Relaxed point defects in Ag2HgGeSe2S2 (C2)

Each is one defect in a periodic cell, named by the atoms that it adds and removes. Nearby atoms may have rearranged, and its site needn't be the most stable one. Unless it was free, the lattice is the bulk crystal's, which may come from another functional.

Ag in place of one Hg atom (Ag13Ge6Hg5S12Se12, charge -1), relaxed in r2SCAN+rVV10:
48
Lattice="3.9668 -8.5301 5.2392 3.9668 8.5301 5.2392 -5.0442 0 10.3666" pbc="T T T"
S 0.497 -1.344 1.887
Ag 1.617 -2.602 3.69
Ag 1.564 3.145 3.678
Se -0.373 1.246 4.278
Hg 3.974 -0.393 5.253
Hg 3.972 5.353 5.253
Se 1.813 -1.606 6.125
Se 1.823 4.084 6.122
Ag -0.109 0.283 6.696
S -2.014 -1.354 7.031
S 4.429 -4.206 7.066
S 4.483 1.505 7.094
Ge 2.726 -3.028 7.834
Ge 2.72 2.657 7.827
Ge 2.679 8.359 7.799
S 0.955 -4.168 8.574
S 0.968 1.496 8.555
Ag -0.946 -2.542 8.908
Ag -0.976 3.085 8.865
Ag 5.606 0.327 8.959
Se 3.615 -1.55 9.504
Se -2.904 1.265 9.452
Se 3.601 4.085 9.535
Hg 1.452 -6.063 10.435
Hg 1.452 -0.396 10.436
Hg 1.444 5.303 10.433
Se -0.721 -1.565 11.327
Se -0.717 4.073 11.299
Se 5.801 1.25 11.369
Ag 3.853 -2.541 11.915
Ag -2.691 0.337 11.855
Ag 3.901 3.085 11.96
S 1.945 -4.161 12.268
S 1.934 1.515 12.275
Ge 0.164 -3.029 13.009
Ge 0.171 2.659 13.014
Ge 0.215 8.358 13.038
S -1.579 1.491 13.742
S -1.528 -4.219 13.773
S 4.92 -1.366 13.803
Ag 3.022 0.278 14.11
Se 1.082 -1.593 14.704
Se 1.069 4.097 14.708
Ag -1.066 -6.041 15.619
Se 3.269 1.226 16.544
Ag 1.287 -2.589 17.136
Ag 1.359 3.141 17.141
S 2.411 -1.358 18.954

Hg in place of one S atom (Ag12Ge6Hg7S11Se12, charge +2), relaxed in r2SCAN+rVV10:
48
Lattice="3.9668 -8.5301 5.2392 3.9668 8.5301 5.2392 -5.0442 0 10.3666" pbc="T T T"
S 0.462 -1.263 1.803
Ag 1.476 -2.527 3.647
Ag 1.865 2.789 4.121
Se -0.424 1.411 4.187
Hg 3.849 5.36 5.29
Hg 3.882 -0.276 5.353
Se 1.692 -1.539 6.059
Se 1.699 4.184 6.237
Ag -0.133 0.451 6.588
S -1.997 -1.272 6.977
S 4.456 1.607 7.052
Hg 4.668 -4.301 7.156
Ge 2.671 8.403 7.786
Ge 2.507 -2.834 7.859
Ge 2.691 2.698 7.869
Ag -0.909 2.922 8.524
S 0.905 -4.122 8.62
S 1.012 1.403 8.554
Ag -1.075 -2.604 8.806
Ag 5.592 0.39 8.884
Se 3.581 -1.435 9.429
Se -2.93 1.329 9.386
Se 3.609 4.117 9.547
Hg 1.429 -5.989 10.533
Hg 1.446 5.339 10.451
Hg 1.472 -0.302 10.628
Se -0.651 3.83 11.102
Se -0.678 -1.657 11.254
Se 5.664 1.31 11.358
Ag -2.588 0.172 11.674
Ag 3.765 -2.316 11.843
Ag 3.786 3.248 12.006
S 1.954 -4.049 12.275
S 2.025 1.514 12.401
Ge 0.188 8.378 12.948
Ge 0.2 2.645 13.014
Ge 0.131 -3.023 13.05
S -1.507 1.33 13.576
S -1.646 -4.16 13.764
S 4.947 -1.351 13.781
Ag 2.924 0.06 14.19
Se 0.947 4.17 14.686
Se 0.922 -1.625 14.84
Hg -1.285 -6.279 15.286
Se 3.244 1.27 16.502
Ag 1.908 -2.679 16.981
Ag 1.382 3.164 17.062
S 2.389 -1.304 18.936

Hg in place of one S atom (Ag12Ge6Hg7S11Se12, charge -2), loosely relaxed in r2SCAN+rVV10:
48
Lattice="3.9668 -8.5301 5.2392 3.9668 8.5301 5.2392 -5.0442 0 10.3666" pbc="T T T"
S 0.382 -1.299 1.942
Ag 1.628 -2.831 3.493
Se -0.817 1.471 4.247
Ag 1.646 2.061 4.227
Hg 3.832 5.525 5.129
Hg 3.841 -0.351 5.567
Se 1.68 -1.688 5.916
Se 1.927 3.939 6.116
Ag 0.023 0.32 6.464
S -1.993 -1.304 6.865
S 4.532 1.518 7.216
Ge 2.657 -3.232 7.663
Ge -3.679 -0.068 7.685
Ge 2.725 2.631 7.941
Hg 5.475 -3.815 8.345
S 0.569 -3.952 8.393
Ag -1.165 2.862 8.354
S 0.929 1.465 8.499
Ag -1.14 -2.221 9.016
Ag 5.337 -0.065 9.065
Se 3.148 -1.497 9.438
Se -2.563 0.96 9.431
Se 3.606 4.043 9.615
Hg 0.962 -5.534 10.283
Hg 1.465 5.381 10.388
Hg 1.065 -0.349 10.529
Se -0.514 3.716 10.985
Se 6.029 1.278 11.2
Ag 4.135 -2.578 11.54
Se -1.044 -1.563 11.537
Ag -3.121 0.633 11.975
Ag 4.065 2.802 11.952
S 1.922 -3.909 12.192
S 1.97 1.458 12.329
Ge 6.509 -0.101 13.003
Ge 0.243 2.678 13.012
Ge 0.078 -3.007 13.076
S 4.827 -1.422 13.644
S -1.328 1.238 13.635
S -1.458 -4.4 13.838
Ag 2.937 0.137 14.205
Se 0.986 4.222 14.674
Se 0.899 -1.593 14.849
Hg -0.397 -5.381 16.405
Se 3.21 1.33 16.529
Ag 2.182 -2.694 16.774
Ag 1.239 3.317 17.099
S 2.462 -1.254 18.795

Hg in place of one S atom (Ag12Ge6Hg7S11Se12, charge -4), loosely relaxed in r2SCAN+rVV10:
48
Lattice="3.9668 -8.5301 5.2392 3.9668 8.5301 5.2392 -5.0442 0 10.3666" pbc="T T T"
S 0.47 -1.326 1.874
Ag 1.747 -2.793 3.463
Ag 1.601 2.431 3.582
Se -0.656 1.29 4.277
Hg 3.765 5.549 5.129
Se 1.547 -1.823 5.923
Se 1.863 3.896 5.968
Hg 4.46 -5.383 6.244
Hg 4.378 -1.312 6.27
Ag 0.184 0.233 6.641
S -2.046 -1.126 6.856
S 4.415 1.569 7.208
Ge 2.428 -3.27 7.719
Ge 2.697 2.743 7.904
Hg 5.326 -3.385 8.283
S 0.402 -4.159 8.384
Ag -1.092 3.013 8.491
S 0.904 1.579 8.565
Ag -1.314 -2.385 8.804
Ag 5.088 -0.132 8.966
Se -2.905 1.357 9.465
Se 2.931 -1.534 9.578
Se 3.497 4.265 9.552
Hg 1.111 -5.834 10.128
Hg 1.351 5.429 10.526
Hg 1.046 -0.146 10.677
Se 6.065 1.164 11.082
Se -0.729 3.919 11.142
Se -0.999 -1.687 11.289
Ag 4.124 -2.664 11.599
Ag 4.193 2.818 11.662
Ag -2.719 0.408 11.916
S 1.951 -4.164 11.952
S 1.921 1.711 12.249
Ge 0.227 -3.056 12.858
Ge 0.24 -8.456 12.963
Ge 6.595 -0.14 12.952
Ge 0.091 2.71 13.074
S 4.881 -1.386 13.614
S -1.32 -4.307 13.837
S -1.306 1.208 13.833
Ag 3.166 0.424 13.987
Se 1.238 -1.506 14.265
Se 0.891 4.163 14.783
Se 3.107 1.319 16.47
Ag 2.032 -2.314 16.604
Ag 1.196 3.251 17.313
S 2.487 -1.159 18.832

Hg in place of one S atom (Ag12Ge6Hg7S11Se12, charge +1, atomic moments summing to 0.7 μB), relaxed in r2SCAN+rVV10:
48
Lattice="3.9668 -8.5301 5.2392 3.9668 8.5301 5.2392 -5.0442 0 10.3666" pbc="T T T"
S 0.45 -1.26 1.807
Ag 1.507 -2.448 3.685
Se -0.458 1.433 4.205
Ag 1.877 2.751 4.164
Hg 3.809 5.372 5.266
Hg 3.808 -0.339 5.37
Se 1.637 -1.544 6.114
Se 1.684 4.18 6.25
Ag -0.178 0.475 6.61
S -2.011 -1.293 6.952
S 4.458 1.596 7.024
Hg 4.799 -4.513 7.068
Ge 2.636 -2.97 7.801
Ge 2.673 8.427 7.797
Ge 2.705 2.689 7.86
Ag -0.893 2.918 8.498
S 0.843 -4.058 8.613
S 1.035 1.404 8.559
Ag -1.103 -2.513 8.866
Ag 5.544 0.383 8.897
Se 3.57 -1.453 9.447
Se -2.899 1.285 9.351
Se 3.66 4.114 9.514
Hg 1.335 -5.893 10.405
Hg 1.497 5.305 10.433
Hg 1.507 -0.344 10.654
Se -0.61 3.838 11.094
Se -0.699 -1.602 11.316
Se 5.685 1.329 11.357
Ag -2.645 0.242 11.715
Ag 3.744 -2.295 11.868
Ag 3.799 3.272 11.983
S 1.932 -4.052 12.28
S 2.038 1.536 12.407
Ge 0.185 8.366 12.918
Ge 0.216 2.662 13.022
Ge 0.12 -3.017 13.06
S -1.467 1.326 13.601
S -1.659 -4.156 13.77
S 4.96 -1.348 13.793
Ag 2.908 0.032 14.174
Se 0.935 4.2 14.703
Se 0.903 -1.622 14.851
Hg -1.23 -6.276 15.305
Se 3.236 1.265 16.482
Ag 1.912 -2.681 16.977
Ag 1.391 3.156 17.071
S 2.372 -1.289 18.921

Hg in place of one S atom (Ag12Ge6Hg7S11Se12, charge -1, atomic moments summing to 0.6 μB), relaxed in r2SCAN+rVV10:
48
Lattice="3.9668 -8.5301 5.2392 3.9668 8.5301 5.2392 -5.0442 0 10.3666" pbc="T T T"
S 0.401 -1.264 1.909
Ag 1.606 -2.627 3.605
Ag 1.765 2.144 4.144
Se -0.73 1.479 4.247
Hg 3.881 5.447 5.211
Hg 3.879 -0.392 5.553
Se 1.831 4.014 6.003
Se 1.677 -1.618 6.065
Ag -0.09 0.371 6.523
S -2.019 -1.351 6.911
S 4.52 1.595 7.106
Hg 5.041 -4.366 7.559
Ge 2.678 -3.046 7.844
Ge 2.711 2.693 7.829
Ag -0.975 2.909 8.313
S 0.666 -3.959 8.507
S 1.003 1.454 8.498
Ag 5.377 0.126 8.933
Ag -1.036 -2.205 9.023
Se -2.601 1.03 9.367
Se 3.608 4.127 9.492
Se 3.28 -1.397 9.57
Hg 1.005 -5.675 10.331
Hg 1.452 5.318 10.425
Hg 1.198 -0.285 10.685
Se -0.554 3.717 11.042
Se 5.847 1.268 11.247
Se -0.956 -1.542 11.533
Ag 4.029 -2.556 11.753
Ag 4.011 3.087 11.88
Ag -2.951 0.568 11.994
S 1.879 -3.966 12.208
S 2.07 1.561 12.376
Ge 0.234 8.373 12.942
Ge 6.531 -0.104 13.041
Ge 0.288 2.71 13.049
Ge 0.094 -2.991 13.118
S -1.206 1.206 13.685
S 4.849 -1.373 13.755
S -1.539 -4.291 13.854
Ag 2.856 0.102 14.208
Se 1.046 4.279 14.683
Se 0.951 -1.657 14.921
Hg -0.702 -6.043 15.836
Se 3.169 1.264 16.559
Ag 2.085 -2.758 16.981
Ag 1.313 3.321 17.089
S 2.397 -1.289 18.907

Hg in place of one S atom (Ag12Ge6Hg7S11Se12, charge -3, atomic moments summing to 0.7 μB), loosely relaxed in r2SCAN+rVV10:
48
Lattice="3.9668 -8.5301 5.2392 3.9668 8.5301 5.2392 -5.0442 0 10.3666" pbc="T T T"
S 0.433 -1.315 1.913
Ag 1.703 -2.787 3.523
Ag 1.571 2.397 3.632
Se -0.724 1.354 4.264
Hg 3.791 5.521 5.205
Se 1.72 -1.715 5.953
Se 1.844 3.913 5.969
Hg 4.35 -1.119 6.115
Hg 4.558 -5.428 6.224
Ag 0.13 0.247 6.582
S -2.02 -1.189 6.833
S 4.444 1.576 7.185
Ge 2.448 -3.316 7.724
Ge -3.685 0.029 7.723
Ge 2.692 2.71 7.869
S 0.383 -4.108 8.34
Hg 5.322 -3.392 8.272
S 0.921 1.548 8.533
Ag -1.037 3.03 8.478
Ag -1.312 -2.344 8.862
Ag 5.17 -0.187 8.904
Se -2.789 1.285 9.441
Se 2.974 -1.538 9.54
Se 3.489 4.216 9.528
Hg 1.031 -5.76 10.141
Hg 1.337 5.404 10.46
Hg 1.078 -0.182 10.675
Se 6.07 1.167 11.054
Se -0.728 3.906 11.123
Se -1 -1.665 11.335
Ag 4.092 -2.653 11.611
Ag 4.205 2.796 11.662
Ag -2.757 0.393 11.926
S 1.914 -4.125 11.992
S 1.916 1.699 12.239
Ge 0.161 -3.084 12.901
Ge 6.555 -0.11 12.948
Ge 0.096 2.72 13.067
S 4.842 -1.368 13.614
S -1.323 1.237 13.824
S -1.371 -4.332 13.888
Ag 3.123 0.431 14.006
Se 1.155 -1.514 14.371
Se 0.9 4.167 14.779
Se 3.114 1.292 16.499
Ag 2.019 -2.33 16.646
Ag 1.229 3.267 17.283
S 2.528 -1.209 18.86

Hg in place of one Se atom (Ag12Ge6Hg7S12Se11, charge +2), loosely relaxed in r2SCAN+rVV10:
48
Lattice="3.9668 -8.5301 5.2392 3.9668 8.5301 5.2392 -5.0442 0 10.3666" pbc="T T T"
S 0.573 -1.248 1.766
Ag 1.59 -2.63 3.48
Ag 1.624 3.2 3.823
Hg -0.422 1.229 4.489
Hg 3.952 5.292 5.227
Hg 3.937 -0.293 5.316
Se 1.841 -1.756 6.007
Se 1.81 4.152 6.189
S -1.968 -1.349 6.963
Ag 0.112 -0.067 7.06
S 4.537 1.559 7.063
S 4.411 -4.345 7.181
Ge 2.661 8.239 7.621
Ge 2.731 -3.032 7.846
Ge 2.789 2.692 7.831
S 0.963 -4.196 8.556
S 1.047 1.543 8.593
Ag -0.942 -2.541 8.866
Ag 5.666 0.322 8.866
Ag -0.886 3.088 8.884
Se -2.895 1.305 9.39
Se 3.642 -1.534 9.456
Se 3.699 4.099 9.533
Hg 1.513 -0.378 10.492
Hg 1.536 5.114 10.545
Hg 1.048 -5.652 10.711
Se -0.668 -1.589 11.31
Se 5.73 1.254 11.337
Se -0.693 4.051 11.323
Ag -2.517 0.353 11.792
Ag 3.863 -2.388 11.892
Ag 3.799 3.141 11.961
S 1.935 1.513 12.318
S 2.029 -4.052 12.389
Ge 0.238 8.325 12.988
Ge 0.166 -2.977 13.075
Ge 0.165 2.653 13.063
S -1.557 -4.244 13.673
S 5.049 -1.446 13.837
Ag 2.956 -0.12 13.842
S -1.618 1.499 13.769
Se 1.071 4.145 14.704
Se 1.017 -1.648 14.849
Hg -1.116 -6.092 15.533
Se 3.301 1.001 16.339
Ag 1.592 2.962 16.98
Ag 1.291 -2.778 17.246
S 2.439 -1.356 18.933

Hg in place of one Se atom (Ag12Ge6Hg7S12Se11, charge -2), relaxed in r2SCAN+rVV10:
48
Lattice="3.9668 -8.5301 5.2392 3.9668 8.5301 5.2392 -5.0442 0 10.3666" pbc="T T T"
S 0.379 -1.392 1.705
Ag 1.443 -2.236 3.773
Ag 1.883 3.349 3.753
Hg 0.832 0.737 4.446
Hg 3.729 -0.218 5.239
Se 1.749 4.163 6.194
Se 1.767 -1.665 6.335
Ag -0.265 0.384 7.035
S 4.425 1.616 7
S -2.03 -1.367 7.079
S 4.353 -4.487 7.174
Ge 2.743 -8.454 7.82
Ge 2.651 -3.218 7.924
Ge 2.712 2.751 7.858
S 0.969 -4.385 8.724
Ag 5.426 0.119 8.665
S 1.08 1.527 8.732
Ag -1.033 2.969 8.799
Ag -0.903 -2.711 8.87
Se -3.006 1.189 9.482
Se 3.612 4.201 9.533
Se 3.673 -1.772 9.552
Hg 1.454 5.615 10.149
Hg 2.284 -6.414 10.5
Hg 1.648 -0.447 10.567
Se 5.679 1.143 11.085
Se -0.556 4.178 11.143
Se -0.65 -1.53 11.281
Ag 4.056 3.153 11.896
Ag -2.7 0.148 11.959
Ag 3.567 -2.67 12.058
S 2.105 1.534 12.279
S 1.688 -4.221 12.354
Ge 0.34 2.759 12.843
Ge 0.119 8.344 12.934
Ge 0.095 -2.923 13.105
S -1.429 1.605 13.538
S 4.845 -1.23 13.59
S -1.748 -4.009 13.755
Ag 2.827 0.162 14.232
Se 1.104 4.039 14.705
Se 0.863 -1.545 14.911
Hg -1.25 -6.079 15.355
Hg -1.029 5.298 15.583
Se 3.394 1.279 16.498
Ag 1.219 -2.901 17.209
Ag 1.511 2.992 17.178
S 2.369 -1.427 18.876

Hg in place of one Se atom (Ag12Ge6Hg7S12Se11, charge +1, atomic moments summing to 0.7 μB), loosely relaxed in r2SCAN+rVV10:
48
Lattice="3.9668 -8.5301 5.2392 3.9668 8.5301 5.2392 -5.0442 0 10.3666" pbc="T T T"
S 0.57 -1.277 1.747
Ag 1.582 -2.647 3.461
Ag 1.683 3.21 3.783
Hg -0.417 1.391 4.693
Hg 3.867 -6.177 5.172
Hg 3.911 -0.294 5.312
Hg 3.978 5.318 5.293
Se 1.82 -1.764 5.992
Se 1.807 4.142 6.176
S -1.973 -1.356 6.974
S 4.515 1.567 7.04
Ag 0.125 -0.078 7.106
S 4.393 -4.368 7.16
Ge 2.716 -3.053 7.829
Ge 2.77 2.694 7.83
Ge 2.769 8.363 7.813
S 0.949 -4.196 8.567
S 1.053 1.538 8.641
Ag 5.665 0.316 8.819
Ag -0.963 -2.553 8.874
Ag -0.881 3.095 8.88
Se 3.647 -1.533 9.406
Se -2.91 1.318 9.368
Se 3.669 4.097 9.532
Hg 1.473 5.226 10.412
Hg 1.546 -0.396 10.525
Hg 1.117 -5.704 10.719
Se -0.656 -1.586 11.313
Se 5.707 1.158 11.316
Se -0.682 4.058 11.316
Ag 3.825 -2.381 11.832
Ag -2.562 0.33 11.763
Ag 3.899 3.097 11.935
S 1.963 1.526 12.314
S 2.015 -4.042 12.399
Ge 0.185 2.657 13.044
Ge 0.231 8.321 12.975
Ge 0.16 -2.974 13.085
S -1.55 -4.249 13.699
S -1.601 1.481 13.718
S 5.039 -1.461 13.759
Ag 2.966 -0.112 13.85
Se 1.064 4.124 14.714
Se 1.001 -1.632 14.857
Se 3.284 1.007 16.345
Ag 1.592 2.973 17.008
Ag 1.278 -2.789 17.249
S 2.445 -1.368 18.927

Hg in place of one Se atom (Ag12Ge6Hg7S12Se11, charge -1, atomic moments summing to 0.7 μB), relaxed in r2SCAN+rVV10:
48
Lattice="3.9668 -8.5301 5.2392 3.9668 8.5301 5.2392 -5.0442 0 10.3666" pbc="T T T"
S 0.517 -1.492 1.637
Ge -1.086 -0.092 2.447
Ag 1.789 3.369 3.708
Ag 1.471 -2.224 3.783
Hg 0.379 0.922 4.441
Hg 3.743 -6.069 5.01
Hg 3.725 -0.233 5.224
Hg 3.905 5.196 5.168
Se 1.699 4.133 6.195
Se 1.689 -1.546 6.275
S 4.443 1.651 6.958
S 4.346 -4.393 7.087
S -2.011 -1.392 7.13
Ag -0.354 0.486 7.12
Ge 2.65 -3.135 7.867
Ge 2.731 2.749 7.854
S 1.046 -4.393 8.701
Ag 5.476 0.246 8.663
S 1.146 1.506 8.768
Ag -0.97 2.919 8.82
Ag -0.897 -2.799 8.866
Se -3.029 1.239 9.432
Se 3.733 -1.708 9.469
Se 3.679 4.182 9.528
Hg 1.494 5.464 10.276
Hg 1.708 -0.479 10.605
Hg 2.005 -6.329 10.754
Se -0.592 -1.579 11.248
Se 5.672 1.107 11.151
Se -0.595 4.103 11.19
Ag -2.602 0.134 11.788
Ag 4.017 3.145 11.92
Ag 3.69 -2.418 12.017
S 2.053 1.516 12.311
S 1.875 -4.078 12.443
Ge 0.255 2.674 12.915
Ge 0.119 8.294 12.956
Ge 0.121 -2.927 13.109
S -1.585 1.543 13.567
S -1.718 -4.029 13.736
S 5.02 -1.255 13.721
Ag 2.889 0.056 14.141
Se 1.046 4.025 14.702
Se 0.878 -1.528 14.901
Se 3.363 1.201 16.467
Ag 1.569 3.015 17.133
Ag 1.274 -2.878 17.191
S 2.342 -1.412 18.908

Hg in place of one Ag atom (Ag11Ge6Hg7S12Se12, charge +1), loosely relaxed in r2SCAN+rVV10:
48
Lattice="3.9668 -8.5301 5.2392 3.9668 8.5301 5.2392 -5.0442 0 10.3666" pbc="T T T"
S 0.519 -1.353 1.854
Ag 1.532 -2.563 3.745
Ag 1.59 3.163 3.729
Se -0.342 1.276 4.267
Hg 3.873 -5.975 5.273
Hg 3.97 -0.479 5.353
Se 1.776 -1.614 6.171
Se 1.796 4.114 6.155
Ag -0.132 0.314 6.683
S -2.032 -1.317 7.019
S 4.479 -4.161 7.105
S 4.45 1.509 7.062
Ge 2.697 2.652 7.827
Ge 2.723 8.366 7.831
Ge 2.694 -3.047 7.856
S 0.962 -4.234 8.582
S 0.937 1.496 8.556
Ag -0.994 -2.67 8.761
Ag 5.52 0.283 8.907
Ag -0.9 3.18 8.911
Se -2.952 1.341 9.441
Se 3.622 -1.613 9.531
Se 3.596 4.078 9.53
Hg 1.461 -6.088 10.448
Hg 1.5 -0.341 10.413
Hg 1.445 5.285 10.423
Se -0.654 -1.696 11.207
Se -0.729 4.111 11.336
Se 5.76 1.212 11.351
Hg -2.5 0.222 11.777
Ag 3.856 3.111 11.949
Ag 3.816 -2.536 11.976
S 1.935 -4.187 12.301
S 1.937 1.489 12.278
Ge 0.19 -3.023 13.042
Ge 0.185 2.655 12.989
Ge 0.163 8.322 13.008
S -1.59 -4.15 13.744
S -1.582 1.474 13.746
S 4.952 -1.341 13.807
Ag 3.077 0.309 14.126
Se 1.075 -1.538 14.688
Se 1.064 4.048 14.718
Hg -1.105 5.253 15.561
Se 3.257 1.249 16.566
Ag 1.308 -2.504 17.113
Ag 1.34 3.114 17.152
S 2.389 -1.35 19.009

Hg in place of one Ge atom (Ag12Ge5Hg7S12Se12, charge -2), loosely relaxed in r2SCAN+rVV10:
48
Lattice="3.9668 -8.5301 5.2392 3.9668 8.5301 5.2392 -5.0442 0 10.3666" pbc="T T T"
S 0.43 -1.308 1.764
Ag 1.629 -2.495 3.555
Ag 1.661 3.093 3.804
Se -0.475 1.39 4.278
Hg 3.894 -0.559 5.226
Hg 3.772 5.258 5.197
Se 1.678 -1.543 5.956
Se 1.698 4.045 6.222
Ag -0.08 0.356 6.64
S -1.997 -1.318 7.036
S 4.435 1.455 7.036
S 4.833 -4.244 7.075
Ge 2.696 2.58 7.833
Ge 2.708 8.424 7.828
Hg 2.698 -3.215 7.865
S 0.564 -4.274 8.599
S 0.954 1.451 8.615
Ag -0.916 3.155 8.846
Ag -1.104 -2.477 9
Ag 5.511 0.347 8.978
Se -2.798 1.186 9.424
Se 3.698 4.063 9.426
Se 3.716 -1.507 9.716
Hg 1.171 -6.03 10.249
Hg 1.503 -0.53 10.469
Hg 1.637 5.254 10.503
Se -0.603 4.124 11.277
Se -0.732 -1.56 11.384
Se 5.896 1.368 11.356
Ag 3.794 3.091 11.829
Ag -2.692 0.311 11.915
Ag 3.801 -2.493 12.103
S 1.912 -4.208 12.236
S 1.903 1.49 12.28
Ge 0.183 -3.058 13.013
Ge 0.181 2.671 13.02
Ge 0.18 8.312 13.015
S -1.526 1.464 13.747
S -1.538 -4.216 13.791
S 4.998 -1.314 13.899
Ag 3.086 0.313 14.084
Se 1.089 -1.534 14.625
Se 0.961 4.123 14.766
Hg -0.795 -6.021 15.815
Se 3.154 1.162 16.589
Ag 1.456 -2.454 17.001
Ag 1.293 3.128 17.192
S 2.369 -1.338 18.986

Hg in place of one Ge atom (Ag12Ge5Hg7S12Se12, charge -1, atomic moments summing to 0.8 μB), loosely relaxed in r2SCAN+rVV10:
48
Lattice="3.9668 -8.5301 5.2392 3.9668 8.5301 5.2392 -5.0442 0 10.3666" pbc="T T T"
S 0.453 -1.304 1.772
Ag 1.633 -2.595 3.507
Ag 1.613 3.077 3.773
Se -0.475 1.358 4.277
Hg 3.803 5.312 5.18
Se 1.684 -1.509 5.874
Se 1.739 4.04 6.188
Ag -0.055 0.343 6.628
S -2.007 -1.294 7.044
S 4.793 -4.196 7.096
S 4.421 1.401 7.061
Ge 2.701 2.586 7.828
Ge 2.708 8.389 7.824
Hg 2.703 -3.048 7.859
S 0.607 -4.208 8.579
S 0.969 1.423 8.596
Ag -0.884 3.111 8.76
Ag -1.184 -2.536 8.989
Ag 5.461 0.351 9.035
Se -2.804 1.221 9.432
Se 3.677 4.057 9.444
Se 3.717 -1.49 9.82
Hg 1.171 -6.017 10.186
Hg 1.488 -0.489 10.541
Hg 1.62 5.288 10.51
Se -0.604 4.089 11.236
Se -0.741 -1.565 11.369
Se 5.901 1.368 11.381
Ag -2.683 0.325 11.904
Ag 3.817 3.109 11.86
S 1.889 -4.227 12.211
Ag 3.801 -2.631 12.172
S 1.92 1.512 12.293
Ge 0.18 -3.049 13.002
Ge 0.183 2.686 13.019
Ge 0.178 8.355 13.012
S -1.535 1.485 13.738
S -1.524 -4.228 13.793
S 4.981 -1.317 13.886
Ag 3.071 0.306 14.096
Se 1.104 -1.564 14.636
Se 0.965 4.077 14.815
Hg -1.13 -0.531 15.499
Hg -0.788 -5.998 15.844
Se 3.168 1.2 16.571
Ag 1.52 -2.514 17.024
Ag 1.247 3.057 17.284
S 2.365 -1.297 18.979

Ge in place of one S atom (Ag12Ge7Hg6S11Se12, charge -2), loosely relaxed in r2SCAN+rVV10:
48
Lattice="3.9668 -8.5301 5.2392 3.9668 8.5301 5.2392 -5.0442 0 10.3666" pbc="T T T"
S 0.478 -1.393 1.929
Ag 1.55 2.592 3.555
Ag 1.644 -2.721 3.667
Se -0.563 1.155 4.355
Hg 3.919 5.393 5.208
Hg 4.13 -0.654 5.46
Hg 4.246 -5.825 5.865
Se 1.862 3.902 5.907
Se 1.817 -1.658 6.115
Ag 0.023 0.177 6.77
S -2.043 -1.304 6.962
S 4.434 1.525 7.125
Ge 4.884 -3.964 7.436
Ge -3.723 -0.086 7.785
Ge 2.68 2.722 7.84
Ge 2.635 8.285 7.815
Ge 2.685 -3.105 7.907
S 0.763 -4.137 8.526
S 0.86 1.634 8.545
Ag 5.333 -0.024 8.819
Ag -1.121 -2.503 8.879
Ag -1.034 3.296 8.92
Se -2.829 1.292 9.46
Se 3.534 4.155 9.571
Se 3.295 -1.506 9.651
Hg 1.25 -5.968 10.307
Hg 1.192 -0.189 10.475
Hg 1.355 5.297 10.455
Se 5.939 1.092 11.211
Se -0.87 -1.601 11.306
Se -0.794 4.145 11.391
Ag 4.061 -2.783 11.826
Ag 4.191 2.937 11.848
Ag -2.772 0.363 11.922
S 1.921 -4.184 12.175
S 1.95 1.675 12.205
Ge 0.192 -2.996 12.936
Ge 0.157 2.685 13.056
S 4.831 -1.408 13.731
S -1.415 -4.212 13.817
S -1.378 1.269 13.792
Ag 3.16 0.484 13.994
Se 1.241 -1.472 14.46
Se 1.044 4.089 14.778
Se 3.165 1.223 16.538
Ag 1.319 -2.175 16.951
Ag 1.301 3.18 17.265
S 2.481 -1.288 18.957

Ge in place of one S atom (Ag12Ge7Hg6S11Se12, charge -1, atomic moments summing to 0.6 μB), loosely relaxed in r2SCAN+rVV10:
48
Lattice="3.9668 -8.5301 5.2392 3.9668 8.5301 5.2392 -5.0442 0 10.3666" pbc="T T T"
S 0.465 -1.349 1.959
Ag 1.627 -2.715 3.669
Ag 1.635 2.635 3.801
Se -0.616 1.324 4.273
Hg 4.047 -0.488 5.419
Hg 4.26 -5.925 5.744
Se 1.816 -1.633 6.097
Se 1.864 4.027 6.054
Ag -0.043 0.269 6.6
S -2.016 -1.307 6.96
S 4.477 1.542 7.11
Ge 4.834 -4.133 7.387
Ge 2.673 -3.112 7.841
Ge 2.692 2.666 7.848
Ge 2.612 8.346 7.792
S 0.756 -4.116 8.493
S 0.897 1.539 8.502
Ag 5.385 -0.018 8.806
Ag -0.968 3.221 8.837
Ag -1.024 -2.403 8.916
Se -2.791 1.257 9.421
Se 3.555 4.106 9.541
Se 3.346 -1.539 9.578
Hg 1.152 -5.894 10.353
Hg 1.416 5.34 10.42
Hg 1.223 -0.306 10.465
Se 5.883 1.115 11.184
Se -0.722 4.103 11.303
Se -0.868 -1.594 11.387
Ag 3.963 -2.658 11.864
Ag -2.816 0.391 11.891
Ag 4.112 2.937 11.86
S 1.904 -4.137 12.211
S 1.965 1.576 12.201
Ge 0.152 -3.019 13.017
Ge 0.212 2.687 12.999
Ge 0.239 8.406 13.008
S -1.376 1.314 13.718
S -1.474 -4.262 13.831
S 4.837 -1.356 13.768
Ag 3.031 0.398 14.07
Se 1.136 -1.548 14.651
Se 1.101 4.122 14.701
Hg -1.026 5.34 15.666
Se 3.135 1.216 16.565
Ag 1.444 -2.367 17.083
Ag 1.287 3.259 17.183
S 2.504 -1.317 19.03
